Relaxed structures: Cmcm FeAl6(001) on Pnma LaScO3(001)

4 cells of FeAl6(001) on 2 of LaScO3(001), with [130] along [110]; the film is strained by +2.6% and −3.2% in the plane and +0.9% along its normal. The learned potential PET-MAD placed the film on the substrate, for up to three pairs of terminations. DFT then relaxed up to 6 Å on each side of the interface, with the rest of the substrate held and the rest of the film rigid, and the same atoms of each slab alone.

The interface (72 Al, 12 Fe, 28 La, 84 O and 28 Sc atoms), relaxed in r2SCAN+rVV10:
224
Lattice="5.7861 8.0829 0 -5.7861 8.0829 0 0 0 46.08" pbc="T T F"
O -2.151 8.166 6.702
O 3.635 8.166 6.702
O 1.977 3.937 6.77
O 1.977 12.02 6.77
O 0.246 6.12 7.212
O 0.246 14.203 7.212
La -3.096 6.165 7.612
La 2.69 6.165 7.612
Sc 0.191 4.121 7.687
Sc -0.337 8.001 7.66
Sc 5.449 8.001 7.66
La -2.749 10.245 7.661
La 3.037 10.245 7.661
Sc 0.191 12.204 7.687
O -0.193 2.027 7.942
O -0.193 10.11 7.942
O -1.712 4.418 8.736
O -1.712 12.501 8.736
O -1.502 7.495 9.145
O 4.284 7.495 9.145
O -4.471 7.734 9.186
O 1.315 7.734 9.186
O 1.11 4.314 9.444
O 1.11 12.397 9.444
O -3.06 10.104 9.972
O 2.726 10.104 9.972
La -0.176 6.053 10.447
La -0.176 14.135 10.447
La 0.249 2.026 10.525
Sc -2.858 4.052 10.509
Sc -2.887 8.072 10.53
Sc 2.899 8.072 10.53
La 0.249 10.109 10.525
Sc -2.858 12.135 10.509
O -2.739 6.041 11.092
O 3.047 6.041 11.092
O -1.159 3.619 11.639
O -1.159 11.702 11.639
O -1.198 8.579 11.719
O 4.588 8.579 11.719
O 1.713 3.614 12.182
O -4.073 8.51 12.182
O 1.713 8.51 12.182
O 1.713 11.697 12.182
O 0.188 6.062 12.775
O 0.188 14.145 12.775
Sc 0 0 13.339
Sc 0 4.041 13.339
Sc 0 8.083 13.339
La -2.639 10.104 13.277
La 3.147 10.104 13.277
Sc 0 12.124 13.339
La -3.147 6.062 13.401
La 2.639 6.062 13.401
O -0.188 2.021 13.903
O -0.188 10.104 13.903
O -1.713 4.469 14.495
O -1.713 7.655 14.495
O 4.073 7.655 14.495
O -1.713 12.552 14.495
O 1.18 4.469 15.018
O -4.606 7.655 15.018
O 1.18 7.656 15.018
O 1.18 12.552 15.018
O -3.081 10.104 15.611
O 2.705 10.104 15.611
La -0.254 6.062 16.113
La -0.254 14.145 16.113
La 0.254 2.021 16.237
Sc -2.893 4.041 16.175
Sc 2.893 4.041 16.175
Sc -2.893 8.083 16.175
Sc 2.893 8.083 16.175
La 0.254 10.104 16.237
O -2.705 6.062 16.739
O 3.081 6.062 16.739
O -1.18 3.614 17.332
O -1.18 8.51 17.332
O 4.606 8.51 17.332
O -1.18 11.697 17.332
O 1.713 3.614 17.855
O -4.073 8.51 17.855
O 1.713 8.51 17.855
O 1.713 11.697 17.855
O 0.188 6.062 18.447
O 0.188 14.145 18.447
La -2.639 10.104 18.949
La 3.147 10.104 18.949
Sc 0 0 19.011
Sc 0 4.041 19.011
Sc 0 8.083 19.011
Sc 0 12.124 19.011
La -3.147 6.062 19.073
La 2.639 6.062 19.073
O -0.188 2.021 19.575
O -0.188 10.104 19.575
O -1.713 4.469 20.168
O -1.713 7.655 20.168
O 4.073 7.655 20.168
O -1.713 12.552 20.168
O 1.214 7.588 20.6
O 1.155 4.431 20.709
O -4.609 7.644 20.68
O 1.176 12.523 20.704
O -3.054 10.127 21.268
O 2.771 10.109 21.301
La -0.245 6.048 21.803
Sc 2.837 8.079 21.782
Sc 2.892 12.112 21.835
La -0.235 14.127 21.812
La 0.224 2.067 21.898
Sc 2.893 4.043 21.855
Sc -2.912 8.104 21.875
La 0.139 10.136 21.904
O -2.718 6.057 22.418
O 3.05 6.076 22.353
O -1.165 3.646 23.019
O -1.164 11.764 23.046
O -1.337 8.575 23.137
O 1.417 8.56 23.198
O 4.463 8.444 23.257
O -4.217 8.688 23.368
O 1.673 3.729 23.517
O 1.696 11.7 23.574
O 0.255 14.144 24.122
O -0.014 6.078 24.195
La 3.029 9.981 24.517
Sc -0.013 8.106 24.649
La 2.736 6.133 24.688
Sc -5.59 8.094 24.67
Sc -0.004 4.064 24.766
La -2.956 5.764 24.766
La -2.846 10.242 24.803
Sc -0.013 12.133 24.769
O 0.227 2.019 25.399
O -0.349 10.047 25.445
O 1.804 8.098 25.643
O -1.783 12.512 25.65
O -1.855 3.861 25.713
O -4.06 7.554 26.018
Al 0.347 2.384 27.236
Al -0.739 9.594 27.231
Al 1.567 4.834 27.314
Al -2.774 7.782 27.309
Al 1.865 8.709 27.328
Al 3.407 11.2 27.326
Al -1.364 12.707 27.406
Al 0.48 15.024 27.35
Al -0.3 6.725 27.905
Al 4.293 8.582 27.948
Al 1.267 12.631 27.868
Al -3.018 10.593 28.142
Al 2.324 6.899 29.164
Al -2.019 4.983 29.257
Fe 0.352 8.679 29.306
Al -4.862 8.939 29.346
Fe -1.125 2.547 29.366
Fe 3.139 4.603 29.431
Fe -3.954 6.66 29.38
Al -0.511 11.072 29.39
Al 2.144 10.288 29.549
Al 0.593 4.194 29.584
Al -0.786 14.289 29.561
Al -2.145 8.312 29.692
Al -0.121 6.701 30.577
Al 4.202 8.695 30.594
Al 1.332 12.764 30.577
Al -3.043 10.783 30.722
Al 0.21 2.364 31.611
Al -2.257 3.232 31.56
Al 2.062 5.274 31.569
Al -2.636 6.416 31.6
Al -5.138 7.24 31.567
Al 1.708 8.422 31.572
Al -0.764 9.284 31.615
Al -1.206 12.514 31.617
Al -0.449 4.972 32.47
Al 3.89 6.993 32.47
Al -3.342 9.014 32.47
Al 0.997 11.034 32.47
Al -0.092 0.685 33.772
Fe -0.932 3.052 33.774
Al 1.611 3.439 33.774
Al -2.985 4.726 33.772
Fe 3.408 5.073 33.774
Al 1.354 6.747 33.772
Fe -3.825 7.094 33.774
Al -1.282 7.48 33.774
Fe 0.514 9.115 33.774
Al 3.058 9.501 33.774
Al -1.539 10.788 33.772
Al 0.165 13.543 33.774
Al -0.471 4.97 35.073
Al 3.869 6.99 35.073
Al -3.364 9.011 35.073
Al 0.975 11.032 35.073
Al 0.295 2.476 35.952
Al 2.091 5.158 35.951
Al -2.598 6.518 35.952
Al 1.741 8.539 35.952
Al -0.802 9.2 35.951
Al 3.538 11.22 35.951
Al -1.152 12.58 35.952
Al 0.645 15.262 35.951
Al -0.038 6.711 36.826
Al 4.302 8.732 36.826
Al -2.931 10.753 36.826
Al 1.409 12.773 36.826
Fe -1.02 2.598 38.002
Fe -3.913 6.639 38.002
Fe 0.426 8.66 38.002
Fe -2.467 12.701 38.002
Al -1.872 4.965 38.231
Al 2.467 6.986 38.231
Al -4.765 9.007 38.231
Al -0.426 11.028 38.231
Al 0.802 4.268 38.253
Al -2.091 8.31 38.253
Al 2.248 10.331 38.253
Al -0.645 14.372 38.253
Al -0.052 6.812 39.436
Al 4.287 8.833 39.436
Al -2.945 10.854 39.436
Al 1.394 12.874 39.436

The strained slab of Cmcm FeAl6(001) alone (72 Al and 12 Fe atoms), relaxed in r2SCAN+rVV10:
84
Lattice="5.7861 8.0829 0 -5.7861 8.0829 0 0 0 25.6" pbc="T T F"
Al 2.065 5.134 6.622
Al -0.828 9.175 6.622
Al 3.511 11.196 6.622
Al 0.618 15.238 6.622
Al 0.292 2.771 6.713
Al -2.601 6.812 6.713
Al 1.738 8.833 6.713
Al -1.155 12.875 6.713
Al 0.013 6.712 7.339
Al 4.353 8.732 7.339
Al -2.88 10.753 7.339
Al 1.46 12.774 7.339
Al -1.851 4.985 8.699
Al 2.488 7.006 8.699
Al -4.744 9.026 8.699
Al -0.405 11.047 8.699
Fe -0.976 2.64 8.946
Al 0.855 4.256 8.903
Fe -3.869 6.681 8.946
Al -2.038 8.298 8.903
Fe 0.47 8.702 8.946
Al 2.302 10.318 8.903
Fe -2.422 12.743 8.946
Al -0.591 14.36 8.903
Al -0.004 6.714 10.054
Al 4.336 8.734 10.054
Al -2.896 10.755 10.054
Al 1.443 12.776 10.054
Al -2.145 3.226 11.046
Al 2.195 5.247 11.046
Al -5.038 7.267 11.046
Al -0.698 9.288 11.046
Al 0.352 2.45 11.054
Al -2.541 6.492 11.054
Al 1.799 8.513 11.054
Al -1.094 12.554 11.054
Al -0.352 5.025 11.94
Al 3.988 7.046 11.94
Al -3.245 9.066 11.94
Al 1.095 11.087 11.94
Al 0.005 0.737 13.241
Fe -0.835 3.105 13.243
Al 1.709 3.491 13.243
Al -2.888 4.779 13.241
Fe 3.505 5.126 13.243
Al 1.452 6.799 13.241
Fe -3.728 7.146 13.243
Al -1.184 7.533 13.243
Fe 0.612 9.167 13.243
Al 3.155 9.554 13.243
Al -1.441 10.841 13.241
Al 0.262 13.595 13.243
Al -0.374 5.022 14.542
Al 3.966 7.043 14.542
Al -3.267 9.064 14.542
Al 1.073 11.085 14.542
Al 0.392 2.529 15.421
Al -2.151 3.19 15.421
Al 2.189 5.211 15.421
Al -2.501 6.57 15.421
Al -5.044 7.231 15.421
Al 1.839 8.591 15.421
Al -0.704 9.252 15.421
Al -1.055 12.633 15.421
Al 0.06 6.764 16.295
Al 4.399 8.784 16.295
Al -2.833 10.805 16.295
Al 1.506 12.826 16.295
Fe -0.923 2.65 17.471
Fe -3.816 6.692 17.471
Fe 0.524 8.712 17.471
Fe -2.369 12.754 17.471
Al 0.899 4.321 17.722
Al -1.775 5.018 17.7
Al 2.565 7.039 17.7
Al -1.994 8.362 17.722
Al -4.668 9.059 17.7
Al 2.346 10.383 17.722
Al -0.328 11.08 17.7
Al -0.547 14.424 17.722
Al 0.045 6.865 18.905
Al 4.385 8.886 18.905
Al -2.848 10.906 18.905
Al 1.492 12.927 18.905

The interface (72 Al, 12 Fe, 28 La, 84 O and 28 Sc atoms), relaxed in r2SCAN+rVV10:
224
Lattice="5.7861 8.0829 0 -5.7861 8.0829 0 0 0 46.08" pbc="T T F"
O 2.025 3.919 6.714
O -3.759 8.209 6.718
O 2.027 8.209 6.718
O 2.025 12.002 6.714
O 0.11 6.065 7.158
O 0.11 14.148 7.158
La -3.025 6.067 7.457
La 2.761 6.067 7.457
La -2.736 10.111 7.53
La 3.05 10.111 7.53
Sc 0.2 4.091 7.614
Sc -5.585 8.038 7.616
Sc 0.201 8.038 7.616
Sc 0.2 12.174 7.614
O -0.251 2.023 7.756
O -0.251 10.106 7.756
O -1.665 4.442 8.723
O -1.662 7.679 8.726
O 4.125 7.679 8.726
O -1.665 12.524 8.723
O 1.122 4.363 9.35
O -4.661 7.756 9.346
O 1.125 7.756 9.346
O 1.122 12.446 9.35
O -3.114 10.105 9.827
O 2.673 10.105 9.827
La -0.278 6.062 10.3
La -0.278 14.145 10.3
Sc -2.869 4.045 10.386
Sc -2.868 8.081 10.386
Sc 2.918 8.081 10.386
Sc -2.869 12.128 10.386
La 0.252 2.023 10.45
La 0.252 10.106 10.45
O -2.688 6.063 10.946
O 3.098 6.063 10.946
O -1.193 3.58 11.56
O -1.192 8.544 11.56
O 4.594 8.544 11.56
O -1.193 11.663 11.56
O 1.713 3.614 12.06
O -4.073 8.51 12.06
O 1.713 8.51 12.06
O 1.713 11.697 12.06
O 0.188 6.062 12.653
O 0.188 14.145 12.653
Sc 0 0 13.217
Sc 0 4.041 13.217
Sc 0 8.083 13.217
La -2.639 10.104 13.155
La 3.147 10.104 13.155
Sc 0 12.124 13.217
La -3.147 6.062 13.279
La 2.639 6.062 13.279
O -0.188 2.021 13.781
O -0.188 10.104 13.781
O -1.713 4.469 14.374
O -1.713 7.655 14.374
O 4.073 7.655 14.374
O -1.713 12.552 14.374
O 1.18 4.469 14.897
O -4.606 7.655 14.897
O 1.18 7.656 14.897
O 1.18 12.552 14.897
O -3.081 10.104 15.489
O 2.705 10.104 15.489
La -0.254 6.062 15.991
La -0.254 14.145 15.991
La 0.254 2.021 16.116
Sc -2.893 4.041 16.053
Sc 2.893 4.041 16.053
Sc -2.893 8.083 16.053
Sc 2.893 8.083 16.053
La 0.254 10.104 16.116
O -2.705 6.062 16.617
O 3.081 6.062 16.617
O -1.18 3.614 17.21
O -1.18 8.51 17.21
O 4.606 8.51 17.21
O -1.18 11.697 17.21
O 1.713 3.614 17.733
O -4.073 8.51 17.733
O 1.713 8.51 17.733
O 1.713 11.697 17.733
O 0.188 6.062 18.325
O 0.188 14.145 18.325
La -2.639 10.104 18.827
La 3.147 10.104 18.827
Sc 0 0 18.89
Sc 0 4.041 18.89
Sc 0 8.083 18.89
Sc 0 12.124 18.89
La -3.147 6.062 18.952
La 2.639 6.062 18.952
O -0.188 2.021 19.454
O -0.188 10.104 19.454
O -1.713 4.469 20.046
O -1.713 7.655 20.046
O 4.073 7.655 20.046
O -1.713 12.552 20.046
O 1.203 4.467 20.552
O -4.582 7.661 20.561
O 1.193 7.699 20.562
O 1.197 12.51 20.562
O -3.08 10.098 21.172
O 2.76 10.103 21.244
La -0.261 14.15 21.643
Sc -2.877 4.066 21.729
La -0.246 6.055 21.656
Sc -2.874 8.098 21.742
Sc 2.905 8.06 21.726
La 0.293 10.112 21.75
Sc -2.886 12.095 21.722
La 0.249 1.996 21.828
O 3.037 6.038 22.262
O -2.705 6.081 22.288
O -1.06 3.822 22.694
O 4.707 8.276 22.733
O -1.075 8.462 22.836
O -1.093 11.774 22.808
O 1.793 3.665 23.459
O -3.992 8.459 23.456
O 1.752 8.467 23.473
O 1.75 11.737 23.483
O 0.256 14.117 24.017
O 0.246 6.093 24.092
Sc -0.032 4.019 24.449
O -0.25 1.998 24.527
Sc -0.032 8.111 24.498
Sc 5.768 8.072 24.488
La 3.152 10.097 24.533
Sc -0.078 12.134 24.486
La 2.646 5.988 24.566
La -3.124 6.074 24.614
La -2.83 10.096 24.803
O -0.138 10.137 25.183
O -1.798 4.27 25.465
O 3.998 7.699 25.516
O -1.78 7.842 25.56
O -1.856 12.375 25.593
Al 0.143 10.346 27.008
Al 1.181 3.685 27.231
Al -1.456 4.258 27.234
Al -4.372 8.355 27.235
Al 4.205 7.6 27.283
Al -1.578 7.852 27.333
Al 0.187 13.695 27.296
Al -1.964 12.124 27.475
Al 2.661 9.977 27.608
Al 1.054 7.895 27.904
Al -0.541 1.85 28.149
Al -3.268 5.87 28.19
Al 1.896 5.451 29.109
Al -0.828 6.156 29.345
Al -1.09 9.569 29.298
Al -3.766 10.252 29.287
Fe -1.425 13.964 29.265
Fe -2.939 7.923 29.429
Al 0.518 12.162 29.377
Fe -0.036 3.85 29.485
Al 0.334 15.597 29.494
Al 3.378 8.25 29.611
Fe 1.384 9.92 29.599
Al 3.193 11.59 29.609
Al -1.988 11.966 30.445
Al 0.899 7.907 30.599
Al -0.489 1.938 30.758
Al -3.367 6.009 30.766
Al 1.344 3.767 31.562
Al -1.205 4.434 31.644
Al 3.059 6.335 31.566
Al -1.599 7.82 31.589
Al -4.134 8.522 31.614
Al 0.145 10.473 31.622
Al -0.198 13.777 31.586
Al 2.677 9.794 31.684
Al 0.538 6.25 32.504
Al 4.878 8.271 32.504
Al -2.355 10.292 32.504
Al 1.985 12.312 32.504
Al 0.895 1.962 33.806
Al -1.741 2.696 33.807
Fe 0.055 4.33 33.807
Al 2.599 4.717 33.807
Al -1.998 6.004 33.806
Fe 4.395 6.351 33.807
Al -4.634 6.737 33.807
Al 2.342 8.025 33.806
Fe -2.838 8.372 33.807
Al -0.294 8.758 33.807
Fe 1.502 10.393 33.807
Al -0.551 12.066 33.806
Al 0.516 6.248 35.107
Al 4.856 8.268 35.107
Al -2.377 10.289 35.107
Al 1.963 12.31 35.107
Al 1.282 3.754 35.986
Al -1.261 4.415 35.985
Al 3.079 6.436 35.985
Al -1.611 7.796 35.986
Al -4.154 8.457 35.985
Al 2.729 9.816 35.986
Al 0.186 10.477 35.985
Al -0.164 13.858 35.986
Al -0.497 1.927 36.859
Al -3.39 5.968 36.859
Al 0.95 7.989 36.859
Al -1.943 12.03 36.859
Fe -0.033 3.876 38.036
Fe -2.926 7.917 38.036
Fe 1.414 9.938 38.036
Fe -1.479 13.979 38.036
Al 1.789 5.546 38.286
Al -0.885 6.243 38.264
Al 3.455 8.264 38.264
Al -1.104 9.588 38.286
Al -3.778 10.285 38.264
Al 3.236 11.608 38.286
Al 0.562 12.306 38.264
Al 0.343 15.65 38.286
Al -0.511 2.028 39.47
Al -3.404 6.069 39.47
Al 0.935 8.09 39.47
Al -1.958 12.131 39.47

The interface (72 Al, 12 Fe, 28 La, 84 O and 28 Sc atoms), relaxed in r2SCAN+rVV10:
224
Lattice="5.7861 8.0829 0 -5.7861 8.0829 0 0 0 46.08" pbc="T T F"
O 2.025 3.919 6.959
O -3.759 8.209 6.963
O 2.027 8.209 6.963
O 2.025 12.002 6.959
O 0.11 6.065 7.403
O 0.11 14.148 7.403
La -3.025 6.067 7.702
La 2.761 6.067 7.702
La -2.736 10.111 7.776
La 3.05 10.111 7.776
Sc 0.2 4.091 7.86
Sc -5.585 8.038 7.861
Sc 0.201 8.038 7.861
Sc 0.2 12.174 7.86
O -0.251 2.023 8.002
O -0.251 10.106 8.002
O -1.665 4.442 8.968
O -1.662 7.679 8.971
O 4.125 7.679 8.971
O -1.665 12.524 8.968
O 1.122 4.363 9.595
O -4.661 7.756 9.591
O 1.125 7.756 9.591
O 1.122 12.446 9.595
O -3.114 10.105 10.072
O 2.673 10.105 10.072
La -0.278 6.062 10.546
La -0.278 14.145 10.546
Sc -2.869 4.045 10.631
Sc -2.868 8.081 10.631
Sc 2.918 8.081 10.631
Sc -2.869 12.128 10.631
La 0.252 2.023 10.695
La 0.252 10.106 10.695
O -2.688 6.063 11.191
O 3.098 6.063 11.191
O -1.193 3.58 11.805
O -1.192 8.544 11.805
O 4.594 8.544 11.805
O -1.193 11.663 11.805
O 1.713 3.614 12.306
O -4.073 8.51 12.306
O 1.713 8.51 12.306
O 1.713 11.697 12.306
O 0.188 6.062 12.898
O 0.188 14.145 12.898
La -2.639 10.104 13.4
La 3.147 10.104 13.4
Sc 0 0 13.463
Sc 0 4.041 13.463
La -3.147 6.062 13.525
La 2.639 6.062 13.525
Sc 0 8.083 13.463
Sc 0 12.124 13.463
O -0.188 2.021 14.027
O -0.188 10.104 14.027
O -1.713 4.469 14.619
O -1.713 7.655 14.619
O 4.073 7.655 14.619
O -1.713 12.552 14.619
O 1.18 4.469 15.142
O -4.606 7.655 15.142
O 1.18 7.656 15.142
O 1.18 12.552 15.142
O -3.081 10.104 15.735
O 2.705 10.104 15.735
La -0.254 6.062 16.236
La -0.254 14.145 16.236
Sc -2.893 4.041 16.299
Sc 2.893 4.041 16.299
Sc -2.893 8.083 16.299
Sc 2.893 8.083 16.299
La 0.254 2.021 16.361
La 0.254 10.104 16.361
O -2.705 6.062 16.863
O 3.081 6.062 16.863
O -1.18 3.614 17.455
O -1.18 8.51 17.455
O 4.606 8.51 17.455
O -1.18 11.697 17.455
O 1.713 3.614 17.978
O -4.073 8.51 17.978
O 1.713 8.51 17.978
O 1.713 11.697 17.978
O 0.188 6.062 18.571
O 0.188 14.145 18.571
Sc 0 0 19.135
Sc 0 4.041 19.135
Sc 0 8.083 19.135
La -2.639 10.104 19.073
La 3.147 10.104 19.073
Sc 0 12.124 19.135
La -3.147 6.062 19.197
La 2.639 6.062 19.197
O -0.188 2.021 19.699
O -0.188 10.104 19.699
O -1.713 4.469 20.292
O -1.713 7.655 20.292
O 4.073 7.655 20.292
O -1.713 12.552 20.292
O 1.193 4.426 20.818
O 1.206 7.644 20.793
O -4.604 7.721 20.807
O 1.202 12.553 20.785
O 2.685 10.098 21.41
O -3.002 10.116 21.474
La -0.258 6.077 21.898
Sc 2.88 12.075 21.919
La -0.259 14.142 21.879
La 0.299 2.027 22.016
Sc 2.907 4.069 22.003
Sc -2.89 8.087 21.976
Sc 2.878 8.105 21.98
La 0.188 10.07 22.082
O -2.784 6.027 22.424
O 3.062 6.104 22.546
O -1.062 8.209 22.921
O -1.019 11.977 22.895
O -1.132 3.707 23.107
O 4.612 8.549 23.196
O 1.725 3.654 23.708
O -4.116 8.529 23.652
O 1.691 8.484 23.663
O 1.738 11.728 23.709
O 0.203 14.187 24.324
O 0.225 6.051 24.379
Sc -0.06 4.071 24.734
La -3.176 5.814 24.676
Sc -0.138 12.091 24.692
Sc -0.181 8.096 24.759
Sc 5.758 8.093 24.786
O -0.467 10.102 24.787
La 2.657 6.251 24.879
La 2.96 10.063 24.98
La -2.879 10.097 25.059
O 0.183 2.104 25.491
O -2.075 7.76 25.642
O -1.885 12.422 25.685
O -1.816 4.101 25.861
O 4.031 7.997 25.931
Al -2.538 7.106 27.24
Al 0.101 2.092 27.302
Al 1.314 8.324 27.292
Al -1.556 12.253 27.434
Al -1.944 4.444 27.66
Al 3.998 8.325 27.765
Al 1.18 12.894 27.845
Al -4.856 7.881 28.234
Al 2.296 5.95 28.252
Al -0.629 9.866 28.311
Al -0.276 6.589 28.374
Al -3.195 10.432 28.373
Al 2.1 10.374 28.587
Al 0.477 4.113 28.934
Al -0.899 14.162 29.068
Al -2.378 8.08 29.454
Al -1.355 2.282 30.101
Al -0.043 11.692 30.239
Fe 2.452 12.092 30.212
Al 2.818 7.67 30.31
Al 3.021 4.309 30.373
Fe 1.011 5.975 30.435
Fe 5.316 8.021 30.402
Al -1.54 5.582 30.478
Al -4.215 6.323 30.46
Al 0.183 8.352 30.52
Fe -1.899 10.071 30.535
Al -4.488 9.646 30.565
Al 1.995 10.101 31.433
Al 0.485 4.04 31.625
Al -0.947 14.179 31.67
Al -2.334 8.268 31.979
Al -2.05 3.797 32.547
Al 4.101 8.671 32.533
Al 1.224 12.608 32.541
Al 2.307 5.88 32.581
Al -0.202 6.573 32.615
Al -4.964 7.891 32.612
Al -0.499 10.061 32.576
Al -3.105 10.733 32.615
Al 0.127 2.365 33.487
Al -2.766 6.406 33.487
Al 1.574 8.427 33.487
Al -1.32 12.468 33.487
Fe 1.099 6.49 34.741
Fe 5.438 8.51 34.741
Fe -1.794 10.531 34.741
Fe 2.545 12.552 34.741
Al 1.944 4.125 34.795
Al -0.712 4.857 34.764
Al 3.628 6.878 34.764
Al -0.95 8.166 34.795
Al -3.605 8.898 34.764
Al 3.39 10.187 34.795
Al 0.735 10.919 34.764
Al 0.497 14.228 34.795
Al 0.11 2.35 36.131
Al -2.783 6.391 36.131
Al 1.557 8.412 36.131
Al -1.336 12.453 36.131
Al -2.036 3.86 36.927
Al 2.303 5.881 36.927
Al -0.216 6.535 36.929
Al -4.929 7.902 36.927
Al 4.124 8.556 36.929
Al -0.59 9.923 36.927
Al -3.109 10.577 36.929
Al 1.231 12.598 36.929
Al 0.515 4.019 38.066
Al -2.378 8.061 38.066
Al 1.962 10.082 38.066
Al -0.931 14.123 38.066
Fe 1.034 6.093 38.925
Fe 5.373 8.114 38.925
Fe -1.859 10.135 38.925
Fe 2.48 12.155 38.925
Al -1.437 2.261 39.193
Al 2.903 4.282 39.193
Al -1.386 5.511 39.233
Al -4.33 6.302 39.193
Al 2.954 7.532 39.233
Al 0.01 8.323 39.193
Al -4.279 9.553 39.233
Al 0.06 11.573 39.233

The strained slab of Cmcm FeAl6(001) alone (72 Al and 12 Fe atoms), relaxed in r2SCAN+rVV10:
84
Lattice="5.7861 8.0829 0 -5.7861 8.0829 0 0 0 25.6" pbc="T T F"
Al -1.368 12.537 6.532
Al -2.937 6.361 6.631
Al -0.022 2.096 7.264
Al 1.302 8.174 7.273
Al 2.339 5.765 7.823
Al -0.475 6.378 7.772
Al -4.927 7.742 7.768
Al 3.925 8.426 7.781
Al -3.17 10.802 7.831
Al 1.1 12.65 7.798
Al -2.04 4.008 7.9
Al -0.587 10.17 7.869
Al -2.408 8.132 8.635
Al 1.969 10.211 8.727
Al -0.965 14.096 8.73
Al 0.494 4.106 8.808
Al -4.227 6.362 10.031
Fe 5.271 8.07 10.012
Al 0.064 8.413 10.008
Al -4.44 9.646 10.003
Fe -1.945 10.075 10.046
Al -1.343 2.333 10.069
Al 3.012 4.359 10.128
Al -1.582 5.665 10.15
Fe 0.949 6.074 10.083
Al 2.762 7.659 10.086
Al -0.099 11.709 10.111
Fe 2.435 12.089 10.122
Al -2.413 8.126 11.299
Al -0.936 14.222 11.348
Al 0.5 4.148 11.413
Al 1.928 10.168 11.369
Al -4.946 7.96 12.239
Al 4.092 8.657 12.249
Al -3.152 10.661 12.249
Al -2.063 3.905 12.277
Al 2.288 5.96 12.264
Al -0.249 6.676 12.256
Al -0.63 9.951 12.263
Al 1.201 12.716 12.263
Al 0.094 2.404 13.171
Al -2.799 6.445 13.171
Al 1.541 8.466 13.171
Al -1.353 12.507 13.171
Al -0.745 4.896 14.447
Fe 1.066 6.529 14.425
Al 3.595 6.917 14.447
Fe 5.405 8.549 14.425
Al -3.638 8.937 14.447
Fe -1.827 10.57 14.425
Al 0.702 10.958 14.447
Fe 2.512 12.591 14.425
Al 1.911 4.164 14.479
Al -0.982 8.205 14.479
Al 3.357 10.226 14.479
Al 0.464 14.267 14.479
Al 0.077 2.389 15.815
Al -2.816 6.43 15.815
Al 1.524 8.451 15.815
Al -1.369 12.492 15.815
Al -2.069 3.899 16.611
Al 2.27 5.92 16.611
Al -0.249 6.574 16.613
Al -4.962 7.941 16.611
Al 4.091 8.595 16.613
Al -0.623 9.962 16.611
Al -3.142 10.616 16.613
Al 1.198 12.636 16.613
Al 0.482 4.058 17.75
Al -2.411 8.1 17.75
Al 1.929 10.121 17.75
Al -0.964 14.162 17.75
Fe 1.001 6.132 18.609
Fe 5.34 8.153 18.609
Fe -1.892 10.174 18.609
Fe 2.447 12.194 18.609
Al -1.47 2.3 18.877
Al 2.87 4.321 18.877
Al -1.419 5.55 18.916
Al -4.363 6.341 18.877
Al 2.921 7.571 18.916
Al -0.023 8.362 18.877
Al -4.312 9.592 18.916
Al 0.028 11.613 18.916
